Relaxed structures from a DFT study of the etch step *RhF2 + *F → RhF3(g) (the Rh is an adatom, and takes F from the terrace) on Rh(111) with 4.0 F per nm² on its terrace

They can include metastable forms and reference structures, such as a clean host or a free molecule. Learned potentials proposed many of the starting structures, and made any amorphous part.

A slab (F6Rh65), relaxed in r2SCAN+rVV10 with the first 32 atoms held:
71
Lattice="10.7142 0 0 -5.3571 9.2788 0 0 0 22.5" pbc="T T F"
Rh 0 1.546 6
Rh 2.679 1.546 6
Rh 5.357 1.546 6
Rh 8.036 1.546 6
Rh -1.339 3.866 6
Rh 1.339 3.866 6
Rh 4.018 3.866 6
Rh 6.696 3.866 6
Rh -2.679 6.186 6
Rh 0 6.186 6
Rh 2.679 6.186 6
Rh 5.357 6.186 6
Rh -4.018 8.506 6
Rh -1.339 8.506 6
Rh 1.339 8.506 6
Rh 4.018 8.506 6
Rh 1.339 0.773 8.187
Rh 4.018 0.773 8.187
Rh 6.696 0.773 8.187
Rh 9.375 0.773 8.187
Rh 0 3.093 8.187
Rh 2.679 3.093 8.187
Rh 5.357 3.093 8.187
Rh 8.036 3.093 8.187
Rh -1.339 5.413 8.187
Rh 1.339 5.413 8.187
Rh 4.018 5.413 8.187
Rh 6.696 5.413 8.187
Rh -2.679 7.732 8.187
Rh 0 7.732 8.187
Rh 2.679 7.732 8.187
Rh 5.357 7.732 8.187
Rh 10.71 0.005 10.316
Rh -1.34 2.324 10.31
Rh 4.016 2.328 10.34
Rh -2.675 4.637 10.311
Rh 0.004 4.637 10.342
Rh 2.674 4.632 10.321
Rh 1.329 6.953 10.341
Rh 4.014 6.952 10.337
Rh 6.694 6.954 10.312
Rh -0.005 9.277 10.318
Rh 1.343 2.297 10.402
Rh 6.69 2.316 10.431
Rh 5.346 4.645 10.373
Rh -1.35 6.963 10.418
Rh -2.709 9.264 10.357
Rh 2.686 9.27 10.353
Rh 5.383 1.549 12.508
Rh -0.009 1.588 12.514
Rh 2.648 1.553 12.503
Rh 8.04 1.556 12.526
Rh -1.328 3.875 12.457
Rh 1.324 3.861 12.52
Rh 4.026 3.861 12.523
Rh 6.718 3.862 12.521
Rh -2.666 6.165 12.511
Rh -0.022 6.209 12.54
Rh 2.657 6.195 12.509
Rh 5.326 6.18 12.468
Rh -4.024 8.51 12.492
Rh -1.349 8.489 12.502
Rh 1.336 8.505 12.476
Rh 3.979 8.486 12.471
F 4.02 0.788 14.061
F 7.148 5.147 14.145
F 5.418 7.771 14.061
F 9.372 1.326 14.156
F 3.745 4.017 14.586
Rh 2.019 5.019 14.58
F 0.294 6.015 14.613

A slab (F6Rh65), relaxed in r2SCAN+rVV10 with the first 32 atoms held:
71
Lattice="10.7142 0 0 -5.3571 9.2788 0 0 0 22.5" pbc="T T F"
Rh 0 1.546 6
Rh 2.679 1.546 6
Rh 5.357 1.546 6
Rh 8.036 1.546 6
Rh -1.339 3.866 6
Rh 1.339 3.866 6
Rh 4.018 3.866 6
Rh 6.696 3.866 6
Rh -2.679 6.186 6
Rh 0 6.186 6
Rh 2.679 6.186 6
Rh 5.357 6.186 6
Rh -4.018 8.506 6
Rh -1.339 8.506 6
Rh 1.339 8.506 6
Rh 4.018 8.506 6
Rh 1.339 0.773 8.187
Rh 4.018 0.773 8.187
Rh 6.696 0.773 8.187
Rh 9.375 0.773 8.187
Rh 0 3.093 8.187
Rh 2.679 3.093 8.187
Rh 5.357 3.093 8.187
Rh 8.036 3.093 8.187
Rh -1.339 5.413 8.187
Rh 1.339 5.413 8.187
Rh 4.018 5.413 8.187
Rh 6.696 5.413 8.187
Rh -2.679 7.732 8.187
Rh 0 7.732 8.187
Rh 2.679 7.732 8.187
Rh 5.357 7.732 8.187
Rh 2.68 0 10.312
Rh 10.712 0 10.317
Rh -1.34 2.322 10.313
Rh 4.019 2.331 10.336
Rh -2.674 4.639 10.316
Rh 0.008 4.642 10.343
Rh 2.679 4.641 10.322
Rh 5.345 4.634 10.334
Rh -4.02 6.961 10.312
Rh 0.011 9.271 10.337
Rh 2.667 9.271 10.334
Rh 1.344 2.298 10.397
Rh 6.696 2.322 10.432
Rh -1.346 6.964 10.418
Rh 1.342 6.964 10.369
Rh 4.036 6.967 10.4
Rh 0.019 1.566 12.499
Rh 2.652 1.554 12.498
Rh 5.365 1.561 12.506
Rh 8.031 1.569 12.506
Rh -1.338 3.87 12.466
Rh 1.316 3.852 12.52
Rh 4.02 3.868 12.513
Rh 6.705 3.855 12.506
Rh -2.676 6.2 12.498
Rh -0.034 6.187 12.54
Rh 2.678 6.196 12.519
Rh 5.342 6.204 12.499
Rh -4.023 8.509 12.462
Rh -1.361 8.495 12.501
Rh 1.34 8.509 12.516
Rh 4.026 8.484 12.501
F 3.992 0.797 14.051
F 9.401 0.799 14.054
F 6.687 5.406 14.063
F 1.392 8.64 14.431
F 3.754 4.045 14.58
Rh 2.007 5.014 14.573
F 0.252 5.943 14.594

A slab (F6Rh65, net moment 3.8 μB), relaxed in r2SCAN+rVV10 with the first 32 atoms held:
71
Lattice="10.7142 0 0 -5.3571 9.2788 0 0 0 22.5" pbc="T T F"
Rh 0 1.546 6
Rh 2.679 1.546 6
Rh 5.357 1.546 6
Rh 8.036 1.546 6
Rh -1.339 3.866 6
Rh 1.339 3.866 6
Rh 4.018 3.866 6
Rh 6.696 3.866 6
Rh -2.679 6.186 6
Rh 0 6.186 6
Rh 2.679 6.186 6
Rh 5.357 6.186 6
Rh -4.018 8.506 6
Rh -1.339 8.506 6
Rh 1.339 8.506 6
Rh 4.018 8.506 6
Rh 1.339 0.773 8.187
Rh 4.018 0.773 8.187
Rh 6.696 0.773 8.187
Rh 9.375 0.773 8.187
Rh 0 3.093 8.187
Rh 2.679 3.093 8.187
Rh 5.357 3.093 8.187
Rh 8.036 3.093 8.187
Rh -1.339 5.413 8.187
Rh 1.339 5.413 8.187
Rh 4.018 5.413 8.187
Rh 6.696 5.413 8.187
Rh -2.679 7.732 8.187
Rh 0 7.732 8.187
Rh 2.679 7.732 8.187
Rh 5.357 7.732 8.187
Rh 2.68 0 10.317
Rh 10.712 0 10.322
Rh -1.339 2.322 10.318
Rh 4.019 2.33 10.338
Rh -2.673 4.639 10.319
Rh 0.009 4.642 10.347
Rh 2.679 4.641 10.326
Rh 5.346 4.634 10.337
Rh -4.019 6.961 10.317
Rh 0.012 9.271 10.34
Rh 2.668 9.271 10.337
Rh 1.345 2.299 10.405
Rh 6.696 2.322 10.438
Rh -1.345 6.964 10.425
Rh 1.342 6.964 10.372
Rh 4.036 6.966 10.407
Rh 0.02 1.566 12.504
Rh 2.654 1.553 12.501
Rh 5.365 1.56 12.508
Rh 8.033 1.568 12.509
Rh -1.337 3.869 12.472
Rh 1.316 3.851 12.526
Rh 4.021 3.867 12.516
Rh 6.705 3.855 12.509
Rh -2.675 6.199 12.501
Rh -0.033 6.188 12.544
Rh 2.678 6.196 12.524
Rh 5.344 6.202 12.501
Rh -4.023 8.509 12.468
Rh -1.36 8.495 12.504
Rh 1.341 8.508 12.519
Rh 4.026 8.484 12.504
F 3.992 0.795 14.056
F 9.405 0.797 14.059
F 6.689 5.406 14.068
F 1.394 8.643 14.433
F 3.756 4.045 14.585
Rh 2.01 5.013 14.577
F 0.255 5.943 14.601

A slab (F6Rh65), relaxed in r2SCAN+rVV10 with the first 32 atoms held:
71
Lattice="10.7142 0 0 -5.3571 9.2788 0 0 0 22.5" pbc="T T F"
Rh 0 1.546 6
Rh 2.679 1.546 6
Rh 5.357 1.546 6
Rh 8.036 1.546 6
Rh -1.339 3.866 6
Rh 1.339 3.866 6
Rh 4.018 3.866 6
Rh 6.696 3.866 6
Rh -2.679 6.186 6
Rh 0 6.186 6
Rh 2.679 6.186 6
Rh 5.357 6.186 6
Rh -4.018 8.506 6
Rh -1.339 8.506 6
Rh 1.339 8.506 6
Rh 4.018 8.506 6
Rh 1.339 0.773 8.187
Rh 4.018 0.773 8.187
Rh 6.696 0.773 8.187
Rh 9.375 0.773 8.187
Rh 0 3.093 8.187
Rh 2.679 3.093 8.187
Rh 5.357 3.093 8.187
Rh 8.036 3.093 8.187
Rh -1.339 5.413 8.187
Rh 1.339 5.413 8.187
Rh 4.018 5.413 8.187
Rh 6.696 5.413 8.187
Rh -2.679 7.732 8.187
Rh 0 7.732 8.187
Rh 2.679 7.732 8.187
Rh 5.357 7.732 8.187
Rh -0.001 0.006 10.309
Rh -1.34 2.335 10.332
Rh 4.013 2.318 10.315
Rh -2.666 4.632 10.333
Rh -0.003 4.638 10.323
Rh 2.665 4.632 10.343
Rh -4.014 6.957 10.309
Rh 1.325 6.952 10.343
Rh -0.005 9.276 10.315
Rh 2.686 9.271 10.348
Rh 1.332 2.297 10.403
Rh 6.69 2.317 10.433
Rh 5.355 4.651 10.35
Rh -1.363 6.965 10.403
Rh 4.008 6.955 10.364
Rh -2.705 9.263 10.363
Rh 0 1.572 12.51
Rh 2.656 1.566 12.505
Rh 5.373 1.556 12.508
Rh 8.025 1.552 12.521
Rh -1.333 3.869 12.506
Rh 1.367 3.856 12.523
Rh 4.013 3.865 12.473
Rh 6.697 3.855 12.523
Rh -2.656 6.172 12.511
Rh 0.005 6.215 12.523
Rh 2.683 6.189 12.524
Rh 5.333 6.168 12.471
Rh -4.014 8.507 12.489
Rh -1.334 8.477 12.505
Rh 1.334 8.503 12.474
Rh 3.987 8.495 12.47
F 4.028 0.779 14.068
F 9.37 1.126 14.109
F 7.019 5.22 14.113
F 5.468 7.783 14.059
F -1.038 4.035 14.569
Rh 0.682 5.033 14.576
F 2.408 6.031 14.603

A slab (F6Rh65, net moment 3.4 μB), relaxed in r2SCAN+rVV10 with the first 32 atoms held:
71
Lattice="10.7142 0 0 -5.3571 9.2788 0 0 0 22.5" pbc="T T F"
Rh 0 1.546 6
Rh 2.679 1.546 6
Rh 5.357 1.546 6
Rh 8.036 1.546 6
Rh -1.339 3.866 6
Rh 1.339 3.866 6
Rh 4.018 3.866 6
Rh 6.696 3.866 6
Rh -2.679 6.186 6
Rh 0 6.186 6
Rh 2.679 6.186 6
Rh 5.357 6.186 6
Rh -4.018 8.506 6
Rh -1.339 8.506 6
Rh 1.339 8.506 6
Rh 4.018 8.506 6
Rh 1.339 0.773 8.187
Rh 4.018 0.773 8.187
Rh 6.696 0.773 8.187
Rh 9.375 0.773 8.187
Rh 0 3.093 8.187
Rh 2.679 3.093 8.187
Rh 5.357 3.093 8.187
Rh 8.036 3.093 8.187
Rh -1.339 5.413 8.187
Rh 1.339 5.413 8.187
Rh 4.018 5.413 8.187
Rh 6.696 5.413 8.187
Rh -2.679 7.732 8.187
Rh 0 7.732 8.187
Rh 2.679 7.732 8.187
Rh 5.357 7.732 8.187
Rh -0.001 0.004 10.314
Rh -1.34 2.334 10.334
Rh 4.013 2.319 10.319
Rh -2.666 4.632 10.334
Rh -0.003 4.638 10.326
Rh 2.666 4.632 10.347
Rh -4.014 6.956 10.314
Rh 1.326 6.952 10.347
Rh -0.004 9.275 10.32
Rh 1.332 2.298 10.409
Rh 6.691 2.317 10.44
Rh 5.354 4.651 10.353
Rh -1.362 6.964 10.41
Rh 4.009 6.955 10.375
Rh -2.704 9.264 10.367
Rh 2.686 9.271 10.352
Rh -0.001 1.572 12.511
Rh 2.656 1.565 12.509
Rh 5.372 1.556 12.511
Rh 8.024 1.555 12.524
Rh -1.333 3.869 12.509
Rh 1.367 3.855 12.529
Rh 4.012 3.864 12.479
Rh 6.698 3.853 12.524
Rh -2.657 6.172 12.512
Rh 0.003 6.215 12.53
Rh 2.683 6.189 12.53
Rh 5.335 6.167 12.48
Rh -4.012 8.508 12.493
Rh -1.334 8.477 12.509
Rh 1.334 8.502 12.479
Rh 3.988 8.497 12.478
F 4.028 0.778 14.074
F 9.367 1.113 14.111
F 7.003 5.226 14.114
F 5.478 7.792 14.066
F -1.041 4.036 14.576
Rh 0.68 5.032 14.58
F 2.406 6.03 14.612

A slab (F6Rh65, net moment 3.8 μB), relaxed in r2SCAN+rVV10 with the first 32 atoms held:
71
Lattice="10.7142 0 0 -5.3571 9.2788 0 0 0 22.5" pbc="T T F"
Rh 0 1.546 6
Rh 2.679 1.546 6
Rh 5.357 1.546 6
Rh 8.036 1.546 6
Rh -1.339 3.866 6
Rh 1.339 3.866 6
Rh 4.018 3.866 6
Rh 6.696 3.866 6
Rh -2.679 6.186 6
Rh 0 6.186 6
Rh 2.679 6.186 6
Rh 5.357 6.186 6
Rh -4.018 8.506 6
Rh -1.339 8.506 6
Rh 1.339 8.506 6
Rh 4.018 8.506 6
Rh 1.339 0.773 8.187
Rh 4.018 0.773 8.187
Rh 6.696 0.773 8.187
Rh 9.375 0.773 8.187
Rh 0 3.093 8.187
Rh 2.679 3.093 8.187
Rh 5.357 3.093 8.187
Rh 8.036 3.093 8.187
Rh -1.339 5.413 8.187
Rh 1.339 5.413 8.187
Rh 4.018 5.413 8.187
Rh 6.696 5.413 8.187
Rh -2.679 7.732 8.187
Rh 0 7.732 8.187
Rh 2.679 7.732 8.187
Rh 5.357 7.732 8.187
Rh 10.71 0.004 10.321
Rh -1.34 2.325 10.314
Rh 4.015 2.327 10.342
Rh -2.675 4.636 10.314
Rh 0.005 4.638 10.345
Rh 2.674 4.631 10.326
Rh 1.33 6.954 10.346
Rh 4.014 6.954 10.348
Rh 6.694 6.954 10.316
Rh -0.004 9.277 10.322
Rh 1.342 2.298 10.409
Rh 6.69 2.317 10.439
Rh 5.346 4.646 10.376
Rh -1.35 6.963 10.425
Rh -2.709 9.264 10.362
Rh 2.685 9.27 10.355
Rh 5.381 1.549 12.512
Rh -0.008 1.587 12.516
Rh 2.65 1.552 12.505
Rh 8.037 1.558 12.527
Rh -1.328 3.874 12.462
Rh 1.322 3.86 12.525
Rh 4.026 3.861 12.525
Rh 6.719 3.859 12.524
Rh -2.665 6.166 12.514
Rh -0.024 6.207 12.545
Rh 2.657 6.195 12.514
Rh 5.329 6.179 12.474
Rh -4.023 8.51 12.496
Rh -1.348 8.49 12.505
Rh 1.335 8.504 12.481
Rh 3.977 8.487 12.476
F 4.024 0.786 14.066
F 7.126 5.16 14.145
F 5.438 7.766 14.068
F 9.371 1.277 14.152
F 3.746 4.016 14.59
Rh 2.021 5.018 14.584
F 0.297 6.013 14.619

A slab (F3Rh64, net moment 2.8 μB), relaxed in r2SCAN+rVV10 with the first 32 atoms held:
67
Lattice="10.7142 0 0 -5.3571 9.2788 0 0 0 22.5" pbc="T T F"
Rh 0 1.546 6
Rh 2.679 1.546 6
Rh 5.357 1.546 6
Rh 8.036 1.546 6
Rh -1.339 3.866 6
Rh 1.339 3.866 6
Rh 4.018 3.866 6
Rh 6.696 3.866 6
Rh -2.679 6.186 6
Rh 0 6.186 6
Rh 2.679 6.186 6
Rh 5.357 6.186 6
Rh -4.018 8.506 6
Rh -1.339 8.506 6
Rh 1.339 8.506 6
Rh 4.018 8.506 6
Rh 1.339 0.773 8.187
Rh 4.018 0.773 8.187
Rh 6.696 0.773 8.187
Rh 9.375 0.773 8.187
Rh 0 3.093 8.187
Rh 2.679 3.093 8.187
Rh 5.357 3.093 8.187
Rh 8.036 3.093 8.187
Rh -1.339 5.413 8.187
Rh 1.339 5.413 8.187
Rh 4.018 5.413 8.187
Rh 6.696 5.413 8.187
Rh -2.679 7.732 8.187
Rh 0 7.732 8.187
Rh 2.679 7.732 8.187
Rh 5.357 7.732 8.187
Rh 0.001 0 10.328
Rh 5.359 0 10.324
Rh 8.033 -0.001 10.324
Rh -1.34 2.322 10.324
Rh 4.018 2.322 10.324
Rh -2.677 4.638 10.324
Rh -0.001 4.638 10.331
Rh 2.68 4.639 10.331
Rh 5.355 4.638 10.324
Rh -4.018 6.96 10.328
Rh 1.339 6.961 10.331
Rh -2.68 9.278 10.328
Rh 1.34 2.293 10.409
Rh 6.696 2.32 10.45
Rh -1.362 6.973 10.409
Rh 4.041 6.973 10.409
Rh 0.019 1.565 12.511
Rh 2.66 1.564 12.511
Rh 5.369 1.554 12.516
Rh 8.023 1.553 12.516
Rh -1.316 3.879 12.48
Rh 1.339 3.885 12.5
Rh 3.994 3.879 12.48
Rh 6.696 3.852 12.516
Rh -2.653 6.192 12.511
Rh 0.016 6.176 12.5
Rh 2.663 6.178 12.5
Rh 5.333 6.192 12.511
Rh -4.019 8.505 12.481
Rh -1.333 8.481 12.511
Rh 1.338 8.479 12.48
Rh 4.011 8.481 12.511
F 4.038 0.787 14.082
F 9.352 0.789 14.081
F 6.697 5.378 14.081

A slab (F6Rh65, net moment 3.4 μB), relaxed in r2SCAN+rVV10 with the first 32 atoms held:
71
Lattice="10.7142 0 0 -5.3571 9.2788 0 0 0 22.5" pbc="T T F"
Rh 0 1.546 6
Rh 2.679 1.546 6
Rh 5.357 1.546 6
Rh 8.036 1.546 6
Rh -1.339 3.866 6
Rh 1.339 3.866 6
Rh 4.018 3.866 6
Rh 6.696 3.866 6
Rh -2.679 6.186 6
Rh 0 6.186 6
Rh 2.679 6.186 6
Rh 5.357 6.186 6
Rh -4.018 8.506 6
Rh -1.339 8.506 6
Rh 1.339 8.506 6
Rh 4.018 8.506 6
Rh 1.339 0.773 8.187
Rh 4.018 0.773 8.187
Rh 6.696 0.773 8.187
Rh 9.375 0.773 8.187
Rh 0 3.093 8.187
Rh 2.679 3.093 8.187
Rh 5.357 3.093 8.187
Rh 8.036 3.093 8.187
Rh -1.339 5.413 8.187
Rh 1.339 5.413 8.187
Rh 4.018 5.413 8.187
Rh 6.696 5.413 8.187
Rh -2.679 7.732 8.187
Rh 0 7.732 8.187
Rh 2.679 7.732 8.187
Rh 5.357 7.732 8.187
Rh 0.001 0 10.323
Rh 2.678 0 10.32
Rh -1.338 2.323 10.319
Rh 4.016 2.333 10.337
Rh -2.674 4.638 10.32
Rh 2.681 4.638 10.334
Rh 5.345 4.634 10.337
Rh -4.018 6.96 10.32
Rh 0.004 9.276 10.32
Rh 2.676 9.275 10.319
Rh 1.345 2.299 10.405
Rh 6.696 2.32 10.441
Rh 0.008 4.639 10.351
Rh -1.343 6.961 10.427
Rh 1.344 6.953 10.351
Rh 4.039 6.964 10.406
Rh 2.657 1.55 12.501
Rh 5.373 1.548 12.51
Rh 0.016 1.559 12.505
Rh 8.022 1.555 12.511
Rh 1.288 3.849 12.546
Rh -1.342 3.868 12.474
Rh 4.023 3.863 12.514
Rh 6.703 3.852 12.51
Rh -2.67 6.199 12.504
Rh -0.018 6.196 12.547
Rh 2.669 6.238 12.547
Rh 5.345 6.203 12.502
Rh -4.023 8.509 12.472
Rh -1.346 8.492 12.503
Rh 1.337 8.507 12.475
Rh 4.016 8.485 12.505
F 4.029 0.776 14.059
F 9.365 0.779 14.067
F 6.696 5.404 14.059
F 3.83 3.977 14.57
Rh 2.096 4.976 14.562
F 0.352 5.982 14.573
F 2.044 5.013 16.425

A slab (F6Rh65, net moment 2.6 μB), relaxed in r2SCAN+rVV10 with the first 32 atoms held:
71
Lattice="10.7142 0 0 -5.3571 9.2788 0 0 0 22.5" pbc="T T F"
Rh 0 1.546 6
Rh 2.679 1.546 6
Rh 5.357 1.546 6
Rh 8.036 1.546 6
Rh -1.339 3.866 6
Rh 1.339 3.866 6
Rh 4.018 3.866 6
Rh 6.696 3.866 6
Rh -2.679 6.186 6
Rh 0 6.186 6
Rh 2.679 6.186 6
Rh 5.357 6.186 6
Rh -4.018 8.506 6
Rh -1.339 8.506 6
Rh 1.339 8.506 6
Rh 4.018 8.506 6
Rh 1.339 0.773 8.187
Rh 4.018 0.773 8.187
Rh 6.696 0.773 8.187
Rh 9.375 0.773 8.187
Rh 0 3.093 8.187
Rh 2.679 3.093 8.187
Rh 5.357 3.093 8.187
Rh 8.036 3.093 8.187
Rh -1.339 5.413 8.187
Rh 1.339 5.413 8.187
Rh 4.018 5.413 8.187
Rh 6.696 5.413 8.187
Rh -2.679 7.732 8.187
Rh 0 7.732 8.187
Rh 2.679 7.732 8.187
Rh 5.357 7.732 8.187
Rh 0 0.002 10.322
Rh -1.335 2.322 10.317
Rh 4.018 2.334 10.337
Rh -2.678 4.642 10.319
Rh 2.681 4.64 10.332
Rh 4.014 6.949 10.325
Rh 1.344 6.951 10.348
Rh 6.695 6.956 10.319
Rh 0.003 9.276 10.318
Rh 8.059 0.01 10.402
Rh 1.367 2.313 10.369
Rh 6.671 2.305 10.354
Rh -0.015 4.626 10.384
Rh 5.368 4.647 10.421
Rh -1.322 6.974 10.391
Rh -2.7 9.268 10.354
Rh 5.364 1.542 12.486
Rh 8.042 1.524 12.506
Rh 0.012 1.556 12.483
Rh 2.655 1.559 12.5
Rh 1.296 3.847 12.539
Rh -1.337 3.871 12.492
Rh 4.037 3.868 12.533
Rh 6.691 3.881 12.504
Rh -2.678 6.196 12.48
Rh -0.021 6.201 12.541
Rh 2.658 6.222 12.53
Rh 5.361 6.175 12.503
Rh -4.018 8.512 12.488
Rh -1.34 8.488 12.5
Rh 1.345 8.509 12.488
Rh 3.997 8.514 12.508
F 4.023 0.765 14.061
F 8.023 3.095 14.067
F 5.339 7.718 14.069
F 3.77 3.96 14.58
Rh 2.054 4.989 14.565
F 0.319 6.011 14.574
F 1.987 4.983 16.428

A slab (F6Rh65, net moment 2.6 μB), relaxed in r2SCAN+rVV10 with the first 32 atoms held:
71
Lattice="10.7142 0 0 -5.3571 9.2788 0 0 0 22.5" pbc="T T F"
Rh 0 1.546 6
Rh 2.679 1.546 6
Rh 5.357 1.546 6
Rh 8.036 1.546 6
Rh -1.339 3.866 6
Rh 1.339 3.866 6
Rh 4.018 3.866 6
Rh 6.696 3.866 6
Rh -2.679 6.186 6
Rh 0 6.186 6
Rh 2.679 6.186 6
Rh 5.357 6.186 6
Rh -4.018 8.506 6
Rh -1.339 8.506 6
Rh 1.339 8.506 6
Rh 4.018 8.506 6
Rh 1.339 0.773 8.187
Rh 4.018 0.773 8.187
Rh 6.696 0.773 8.187
Rh 9.375 0.773 8.187
Rh 0 3.093 8.187
Rh 2.679 3.093 8.187
Rh 5.357 3.093 8.187
Rh 8.036 3.093 8.187
Rh -1.339 5.413 8.187
Rh 1.339 5.413 8.187
Rh 4.018 5.413 8.187
Rh 6.696 5.413 8.187
Rh -2.679 7.732 8.187
Rh 0 7.732 8.187
Rh 2.679 7.732 8.187
Rh 5.357 7.732 8.187
Rh -0.003 0.01 10.349
Rh -1.327 2.319 10.34
Rh 1.343 2.324 10.331
Rh 6.692 2.321 10.32
Rh -2.678 4.641 10.322
Rh -4.015 6.96 10.319
Rh -1.338 6.959 10.331
Rh 1.338 6.957 10.313
Rh 4.016 6.958 10.319
Rh 8.055 0.017 10.399
Rh 4.013 2.324 10.351
Rh -0.019 4.621 10.368
Rh 5.364 4.645 10.431
Rh 2.677 4.661 10.392
Rh -2.7 9.276 10.365
Rh 0.022 9.271 10.366
Rh 0 1.548 12.517
Rh 2.732 1.527 12.538
Rh 5.359 1.526 12.483
Rh 8.027 1.544 12.5
Rh -1.321 3.889 12.499
Rh 1.346 3.913 12.541
Rh 4.038 3.881 12.547
Rh 6.689 3.879 12.508
Rh -2.654 6.201 12.479
Rh -0.027 6.178 12.483
Rh 2.648 6.196 12.503
Rh 5.382 6.176 12.508
Rh -3.977 8.511 12.499
Rh -1.342 8.51 12.492
Rh 1.305 8.494 12.523
Rh 4.029 8.532 12.483
F 8.005 3.078 14.062
F 2.251 7.487 14.137
F 5.407 7.695 14.054
F 0.204 1.664 14.568
Rh 1.942 2.657 14.56
F 3.689 3.656 14.573
F 1.993 2.666 16.423
